Relaxed structures from a DFT study of Ta(HN(CH3)2)(N(CH3)2)2N adsorbed on N-terminated ε-TaN(10-11)

They can include metastable forms and reference structures, such as a clean host or a free molecule. Learned potentials proposed many of the starting structures, and made any amorphous part.

A slab (C6H19N88Ta85), relaxed in rev-vdW-DF2 with the first 98 atoms held:
198
Lattice="14.9646 0 0 -5.2147 13.088 0 0 0 27.5" pbc="T T F"
N 11.251 1.442 6
N 1.955 3.312 6
N 7.623 5.182 6
N -1.673 7.051 6
N 3.996 8.921 6
N 9.664 10.791 6
N 0.368 12.661 6
Ta 7.607 0.112 6.553
Ta 13.276 1.981 6.553
Ta 3.98 3.851 6.553
Ta 9.648 5.721 6.553
Ta 0.352 7.59 6.553
Ta 6.02 9.46 6.553
Ta -3.276 11.33 6.553
N 3.023 0.073 6.961
Ta 1.599 1.541 6.961
N 8.692 1.943 6.961
Ta 7.267 3.411 6.961
N -0.604 3.812 6.961
Ta -2.029 5.281 6.961
N 5.064 5.682 6.961
Ta 3.64 7.15 6.961
N 10.732 7.552 6.961
Ta 9.308 9.02 6.961
N 1.436 9.422 6.961
Ta 0.012 10.89 6.961
N 7.105 11.291 6.961
Ta 5.68 12.76 6.961
Ta 4.886 1.101 7.369
Ta 10.555 2.971 7.369
Ta 1.259 4.841 7.369
Ta 6.927 6.711 7.369
Ta -2.369 8.58 7.369
Ta 3.3 10.45 7.369
Ta 8.968 12.32 7.369
N -0.182 1.239 7.922
N 5.487 3.109 7.922
N 11.155 4.979 7.922
N 1.859 6.848 7.922
N 7.527 8.718 7.922
N -1.769 10.588 7.922
N 3.9 12.457 7.922
N 6.716 0.673 8.447
N 12.385 2.542 8.447
N 3.089 4.412 8.447
N 8.757 6.282 8.447
N -0.539 8.151 8.447
N 5.129 10.021 8.447
N -4.167 11.891 8.447
Ta 8.741 1.212 9
Ta -0.555 3.081 9
Ta 5.113 4.951 9
Ta 10.782 6.821 9
Ta 1.486 8.69 9
Ta 7.154 10.56 9
Ta -2.142 12.43 9
Ta 12.029 0.772 9.408
N 4.157 1.173 9.408
Ta 2.733 2.641 9.408
N 9.826 3.043 9.408
Ta 8.401 4.511 9.408
N 0.529 4.912 9.408
Ta -0.895 6.381 9.408
N 6.198 6.782 9.408
Ta 4.773 8.251 9.408
N -3.098 8.652 9.408
Ta 10.442 10.12 9.408
N 2.57 10.521 9.408
Ta 1.146 11.99 9.408
N 8.239 12.391 9.408
Ta 0.352 0.332 9.816
Ta 6.02 2.201 9.816
Ta 11.689 4.071 9.816
Ta 2.393 5.941 9.816
Ta 8.061 7.811 9.816
Ta -1.235 9.68 9.816
Ta 4.433 11.55 9.816
N 10.248 0.469 10.369
N 0.952 2.339 10.369
N 6.62 4.209 10.369
N 12.289 6.078 10.369
N 2.993 7.948 10.369
N 8.661 9.818 10.369
N -0.635 11.688 10.369
N 7.85 1.772 10.894
N -1.446 3.642 10.894
N 4.223 5.512 10.894
N 9.891 7.382 10.894
N 0.595 9.251 10.894
N 6.263 11.121 10.894
N -3.033 12.991 10.894
Ta 4.206 0.442 11.447
Ta 9.875 2.312 11.447
Ta 0.579 4.181 11.447
Ta 6.247 6.051 11.447
Ta -3.049 7.921 11.447
Ta 2.619 9.79 11.447
Ta 8.288 11.66 11.447
Ta 2.299 13.085 11.85
N 14.584 0.396 11.854
Ta 13.174 1.868 11.858
N 5.291 2.266 11.857
Ta 3.876 3.734 11.853
N 10.964 4.135 11.855
Ta 9.55 5.604 11.852
N 1.668 6.002 11.859
Ta 0.257 7.475 11.853
N 7.339 7.873 11.853
Ta 5.923 9.345 11.854
N -1.965 9.751 11.857
Ta -3.383 11.222 11.864
N 3.715 11.617 11.863
Ta 1.476 1.421 12.279
Ta 7.152 3.297 12.267
Ta 12.82 5.178 12.263
Ta 3.526 7.037 12.268
Ta 9.205 8.916 12.265
Ta -0.094 10.78 12.263
Ta 5.568 12.659 12.272
N 11.385 1.575 12.798
N 2.084 3.44 12.797
N 7.762 5.309 12.791
N -1.53 7.19 12.792
N 4.133 9.054 12.799
N 9.796 10.934 12.815
N 0.515 12.795 12.79
N 3.31 0.954 13.337
N 8.971 2.832 13.334
N -0.327 4.715 13.32
N 5.343 6.566 13.336
N 1.72 10.308 13.338
N 11.015 8.441 13.351
N 7.38 12.158 13.362
Ta 5.375 1.596 13.933
Ta 11.055 3.46 13.928
Ta 1.747 5.341 13.936
Ta 7.416 7.203 13.923
Ta -1.872 9.083 13.929
Ta 3.789 10.957 13.938
Ta 9.439 12.784 13.928
Ta -0.731 2.935 14.248
Ta 8.554 1.044 14.272
N 0.736 1.535 14.339
N 6.432 3.42 14.324
Ta 4.934 4.769 14.27
N 12.108 5.293 14.321
Ta 10.605 6.634 14.268
N 2.804 7.158 14.328
Ta 1.31 8.514 14.276
N 8.465 8.998 14.278
Ta 6.969 10.345 14.255
N -0.818 10.903 14.319
Ta -2.3 12.254 14.275
N 4.837 12.78 14.329
Ta 2.679 2.609 14.595
Ta 8.327 4.476 14.593
Ta -0.968 6.354 14.593
Ta 4.699 8.219 14.592
Ta 1.072 11.963 14.594
Ta 11.929 0.695 14.664
Ta 10.35 10.011 14.67
N 12.499 2.593 15.13
N 6.808 0.7 15.166
N 3.185 4.431 15.167
N 8.846 6.303 15.157
N -0.447 8.183 15.163
N 5.217 10.043 15.166
N -4.027 11.961 15.322
N 8.178 12.953 15.828
H 1.283 1.044 16.385
N 9.883 9.892 16.823
Ta 9.496 12.064 16.814
H 7.821 9.361 16.881
H 8.937 8.001 17.117
N 0.97 0.76 17.345
H -0.686 2.084 17.293
C 8.775 9.068 17.343
H -3.013 10.214 17.264
H 11.395 8.55 17.504
C 11.102 9.609 17.618
H -2.437 12.784 17.648
C 0.191 1.882 17.924
H 0.817 2.788 17.986
H 6.781 12.528 18.007
C 2.193 0.486 18.138
H 2.822 1.389 18.196
H 8.683 9.21 18.434
H 10.924 9.802 18.692
N 8.723 12.034 18.701
H -0.152 1.602 18.929
C 7.316 12.347 18.947
H 1.91 0.182 19.154
H 6.815 11.511 19.472
H 12.429 0.16 19.585
H -4.504 11.543 19.814
C 9.399 11.784 19.961
H 8.938 10.938 20.508
H 9.341 12.667 20.632

A slab (C6H19N88Ta85), relaxed in rev-vdW-DF2 with the first 98 atoms held:
198
Lattice="14.9646 0 0 -5.2147 13.088 0 0 0 27.5" pbc="T T F"
N 11.251 1.442 6
N 1.955 3.312 6
N 7.623 5.182 6
N -1.673 7.051 6
N 3.996 8.921 6
N 9.664 10.791 6
N 0.368 12.661 6
Ta 7.607 0.112 6.553
Ta 13.276 1.981 6.553
Ta 3.98 3.851 6.553
Ta 9.648 5.721 6.553
Ta 0.352 7.59 6.553
Ta 6.02 9.46 6.553
Ta -3.276 11.33 6.553
N 3.023 0.073 6.961
Ta 1.599 1.541 6.961
N 8.692 1.943 6.961
Ta 7.267 3.411 6.961
N -0.604 3.812 6.961
Ta -2.029 5.281 6.961
N 5.064 5.682 6.961
Ta 3.64 7.15 6.961
N 10.732 7.552 6.961
Ta 9.308 9.02 6.961
N 1.436 9.422 6.961
Ta 0.012 10.89 6.961
N 7.105 11.291 6.961
Ta 5.68 12.76 6.961
Ta 4.886 1.101 7.369
Ta 10.555 2.971 7.369
Ta 1.259 4.841 7.369
Ta 6.927 6.711 7.369
Ta -2.369 8.58 7.369
Ta 3.3 10.45 7.369
Ta 8.968 12.32 7.369
N -0.182 1.239 7.922
N 5.487 3.109 7.922
N 11.155 4.979 7.922
N 1.859 6.848 7.922
N 7.527 8.718 7.922
N -1.769 10.588 7.922
N 3.9 12.457 7.922
N 6.716 0.673 8.447
N 12.385 2.542 8.447
N 3.089 4.412 8.447
N 8.757 6.282 8.447
N -0.539 8.151 8.447
N 5.129 10.021 8.447
N -4.167 11.891 8.447
Ta 8.741 1.212 9
Ta -0.555 3.081 9
Ta 5.113 4.951 9
Ta 10.782 6.821 9
Ta 1.486 8.69 9
Ta 7.154 10.56 9
Ta -2.142 12.43 9
Ta 12.029 0.772 9.408
N 4.157 1.173 9.408
Ta 2.733 2.641 9.408
N 9.826 3.043 9.408
Ta 8.401 4.511 9.408
N 0.529 4.912 9.408
Ta -0.895 6.381 9.408
N 6.198 6.782 9.408
Ta 4.773 8.251 9.408
N -3.098 8.652 9.408
Ta 10.442 10.12 9.408
N 2.57 10.521 9.408
Ta 1.146 11.99 9.408
N 8.239 12.391 9.408
Ta 0.352 0.332 9.816
Ta 6.02 2.201 9.816
Ta 11.689 4.071 9.816
Ta 2.393 5.941 9.816
Ta 8.061 7.811 9.816
Ta -1.235 9.68 9.816
Ta 4.433 11.55 9.816
N 10.248 0.469 10.369
N 0.952 2.339 10.369
N 6.62 4.209 10.369
N 12.289 6.078 10.369
N 2.993 7.948 10.369
N 8.661 9.818 10.369
N -0.635 11.688 10.369
N 7.85 1.772 10.894
N -1.446 3.642 10.894
N 4.223 5.512 10.894
N 9.891 7.382 10.894
N 0.595 9.251 10.894
N 6.263 11.121 10.894
N -3.033 12.991 10.894
Ta 4.206 0.442 11.447
Ta 9.875 2.312 11.447
Ta 0.579 4.181 11.447
Ta 6.247 6.051 11.447
Ta -3.049 7.921 11.447
Ta 2.619 9.79 11.447
Ta 8.288 11.66 11.447
Ta 7.501 0.001 11.866
N 14.597 0.399 11.863
Ta 13.181 1.866 11.851
N 5.289 2.266 11.853
Ta 3.879 3.738 11.858
N 10.958 4.134 11.86
Ta 9.547 5.604 11.853
N 1.667 6.006 11.854
Ta 0.252 7.473 11.853
N 7.337 7.872 11.858
Ta 5.926 9.345 11.852
N -1.956 9.742 11.853
Ta -3.371 11.214 11.855
N 3.705 11.619 11.856
Ta 1.486 1.441 12.27
Ta 7.146 3.292 12.273
Ta 12.818 5.165 12.268
Ta 3.523 7.047 12.264
Ta 9.195 8.908 12.269
Ta -0.09 10.784 12.265
Ta 5.574 12.648 12.264
N 11.396 1.575 12.792
N 2.087 3.448 12.794
N 7.758 5.311 12.797
N -1.536 7.176 12.791
N 4.14 9.057 12.791
N 9.806 10.926 12.8
N 0.502 12.802 12.818
N 8.972 2.825 13.339
N -0.327 4.701 13.334
N 5.34 6.582 13.322
N 11.008 8.433 13.337
N 1.72 10.301 13.345
N 7.39 12.178 13.338
N 3.296 0.944 13.352
Ta 5.354 1.57 13.924
Ta 11.035 3.463 13.938
Ta 1.755 5.332 13.927
Ta 7.415 7.212 13.936
Ta -1.883 9.066 13.922
Ta 3.8 10.947 13.926
Ta 9.463 12.826 13.938
Ta 8.591 1.033 14.27
N 0.756 1.565 14.33
Ta -0.743 2.914 14.274
N 6.412 3.409 14.325
Ta 4.939 4.803 14.255
N 12.093 5.289 14.325
Ta 10.595 6.638 14.273
N 2.811 7.166 14.323
Ta 1.307 8.504 14.27
N 8.475 9.03 14.33
Ta 6.981 10.384 14.277
N -0.825 10.854 14.283
Ta -2.306 12.218 14.26
N 4.854 12.765 14.319
Ta 11.954 0.743 14.595
Ta 8.31 4.479 14.603
Ta -0.971 6.344 14.595
Ta 4.702 8.223 14.594
Ta 10.373 10.092 14.594
Ta 2.635 2.574 14.653
Ta 1.061 11.865 14.67
N 3.198 4.465 15.131
N 12.474 2.57 15.166
N 8.843 6.299 15.164
N -0.455 8.17 15.16
N 5.224 10.05 15.166
N -4.061 11.918 15.171
N 6.858 0.73 15.295
N 4.116 1.758 15.8
Ta 5.439 0.829 16.749
H -1.288 10.897 16.871
N 0.669 11.743 16.892
H 0.006 9.732 17.133
H 2.738 12.155 17.243
H 2.009 0.944 17.354
C -0.315 10.76 17.369
H 6.489 4.25 17.489
H 2.261 10.476 17.533
H 8.413 2.711 17.648
C 1.931 11.524 17.641
H 4.84 3.615 17.707
N 6.376 2.165 17.893
C 5.875 3.526 18.065
H 8.148 1.04 18.198
H -1.714 12.47 18.189
C 2.512 1.152 18.308
C 7.774 2.068 18.288
N 3.763 0.356 18.385
H 2.754 2.222 18.363
H -0.441 10.83 18.469
H 1.793 11.739 18.722
H 1.833 0.89 19.136
H 5.921 3.832 19.128
H 7.909 2.394 19.337
C 4.322 0.389 19.756
H 0.005 12.847 19.81
H 4.611 1.42 19.997
H 3.586 0.034 20.496

A slab (C6H19N88Ta85), relaxed in rev-vdW-DF2 with the first 98 atoms held:
198
Lattice="14.9646 0 0 -5.2147 13.088 0 0 0 27.5" pbc="T T F"
N 11.251 1.442 6
N 1.955 3.312 6
N 7.623 5.182 6
N -1.673 7.051 6
N 3.996 8.921 6
N 9.664 10.791 6
N 0.368 12.661 6
Ta 7.607 0.112 6.553
Ta 13.276 1.981 6.553
Ta 3.98 3.851 6.553
Ta 9.648 5.721 6.553
Ta 0.352 7.59 6.553
Ta 6.02 9.46 6.553
Ta -3.276 11.33 6.553
N 3.023 0.073 6.961
Ta 1.599 1.541 6.961
N 8.692 1.943 6.961
Ta 7.267 3.411 6.961
N -0.604 3.812 6.961
Ta -2.029 5.281 6.961
N 5.064 5.682 6.961
Ta 3.64 7.15 6.961
N 10.732 7.552 6.961
Ta 9.308 9.02 6.961
N 1.436 9.422 6.961
Ta 0.012 10.89 6.961
N 7.105 11.291 6.961
Ta 5.68 12.76 6.961
Ta 4.886 1.101 7.369
Ta 10.555 2.971 7.369
Ta 1.259 4.841 7.369
Ta 6.927 6.711 7.369
Ta -2.369 8.58 7.369
Ta 3.3 10.45 7.369
Ta 8.968 12.32 7.369
N -0.182 1.239 7.922
N 5.487 3.109 7.922
N 11.155 4.979 7.922
N 1.859 6.848 7.922
N 7.527 8.718 7.922
N -1.769 10.588 7.922
N 3.9 12.457 7.922
N 6.716 0.673 8.447
N 12.385 2.542 8.447
N 3.089 4.412 8.447
N 8.757 6.282 8.447
N -0.539 8.151 8.447
N 5.129 10.021 8.447
N -4.167 11.891 8.447
Ta 8.741 1.212 9
Ta -0.555 3.081 9
Ta 5.113 4.951 9
Ta 10.782 6.821 9
Ta 1.486 8.69 9
Ta 7.154 10.56 9
Ta -2.142 12.43 9
Ta 12.029 0.772 9.408
N 4.157 1.173 9.408
Ta 2.733 2.641 9.408
N 9.826 3.043 9.408
Ta 8.401 4.511 9.408
N 0.529 4.912 9.408
Ta -0.895 6.381 9.408
N 6.198 6.782 9.408
Ta 4.773 8.251 9.408
N -3.098 8.652 9.408
Ta 10.442 10.12 9.408
N 2.57 10.521 9.408
Ta 1.146 11.99 9.408
N 8.239 12.391 9.408
Ta 0.352 0.332 9.816
Ta 6.02 2.201 9.816
Ta 11.689 4.071 9.816
Ta 2.393 5.941 9.816
Ta 8.061 7.811 9.816
Ta -1.235 9.68 9.816
Ta 4.433 11.55 9.816
N 10.248 0.469 10.369
N 0.952 2.339 10.369
N 6.62 4.209 10.369
N 12.289 6.078 10.369
N 2.993 7.948 10.369
N 8.661 9.818 10.369
N -0.635 11.688 10.369
N 7.85 1.772 10.894
N -1.446 3.642 10.894
N 4.223 5.512 10.894
N 9.891 7.382 10.894
N 0.595 9.251 10.894
N 6.263 11.121 10.894
N -3.033 12.991 10.894
Ta 4.206 0.442 11.447
Ta 9.875 2.312 11.447
Ta 0.579 4.181 11.447
Ta 6.247 6.051 11.447
Ta -3.049 7.921 11.447
Ta 2.619 9.79 11.447
Ta 8.288 11.66 11.447
Ta 7.501 0.001 11.866
N 14.597 0.399 11.863
Ta 13.181 1.866 11.851
N 5.289 2.266 11.853
Ta 3.879 3.738 11.858
N 10.958 4.134 11.86
Ta 9.547 5.604 11.853
N 1.667 6.006 11.854
Ta 0.252 7.473 11.853
N 7.337 7.872 11.858
Ta 5.926 9.345 11.852
N -1.956 9.742 11.853
Ta -3.371 11.214 11.855
N 3.705 11.619 11.856
Ta 1.485 1.441 12.269
Ta 7.145 3.292 12.273
Ta 12.818 5.165 12.268
Ta 3.524 7.046 12.264
Ta 9.195 8.908 12.27
Ta -0.09 10.784 12.265
Ta 5.574 12.649 12.264
N 11.395 1.575 12.792
N 2.087 3.448 12.793
N 7.758 5.31 12.798
N -1.537 7.176 12.791
N 4.141 9.057 12.79
N 9.806 10.927 12.8
N 0.501 12.802 12.818
N 3.296 0.944 13.349
N 8.971 2.825 13.34
N -0.328 4.701 13.333
N 5.34 6.582 13.323
N 11.008 8.433 13.338
N 1.72 10.3 13.344
N 7.39 12.178 13.338
Ta 5.352 1.571 13.925
Ta 11.034 3.463 13.938
Ta 1.755 5.332 13.927
Ta 7.415 7.212 13.936
Ta -1.883 9.066 13.922
Ta 3.801 10.947 13.926
Ta 9.463 12.826 13.938
Ta 8.588 1.032 14.271
N 0.756 1.565 14.33
Ta -0.744 2.914 14.274
N 6.411 3.408 14.326
Ta 4.939 4.803 14.256
N 12.093 5.289 14.325
Ta 10.595 6.638 14.273
N 2.811 7.165 14.323
Ta 1.307 8.503 14.269
N 8.475 9.03 14.33
Ta 6.982 10.384 14.277
N -0.825 10.853 14.282
Ta -2.304 12.219 14.261
N 4.853 12.765 14.319
Ta 11.953 0.743 14.595
Ta 8.31 4.479 14.603
Ta -0.971 6.344 14.594
Ta 4.703 8.223 14.594
Ta 10.374 10.092 14.594
Ta 2.632 2.574 14.652
Ta 1.063 11.863 14.671
N 3.197 4.465 15.131
N 12.473 2.569 15.166
N 8.842 6.299 15.164
N -0.455 8.169 15.159
N 5.225 10.05 15.165
N -4.059 11.919 15.171
N 6.855 0.73 15.298
N 4.108 1.752 15.796
Ta 5.422 0.803 16.742
H -1.249 10.822 16.857
N 0.684 11.722 16.891
H 0.073 9.698 17.15
H 2.746 12.17 17.24
H 1.968 0.853 17.275
C -0.279 10.719 17.369
H 2.298 10.484 17.532
H 8.366 2.756 17.619
H 6.387 4.22 17.581
C 1.949 11.527 17.639
H 4.768 3.517 17.806
N 6.361 2.12 17.909
H 8.184 1.06 18.123
C 5.812 3.454 18.141
H -1.739 12.409 18.127
C 2.446 1.065 18.24
N 3.714 0.298 18.337
H 2.66 2.14 18.311
C 7.772 2.068 18.258
H -0.421 10.798 18.466
H 1.81 11.742 18.72
H 1.756 0.778 19.051
H 5.867 3.721 19.214
H 7.928 2.368 19.311
C 4.242 0.329 19.721
H -0.066 12.8 19.789
H 4.509 1.362 19.976
H -1.719 13.044 20.442
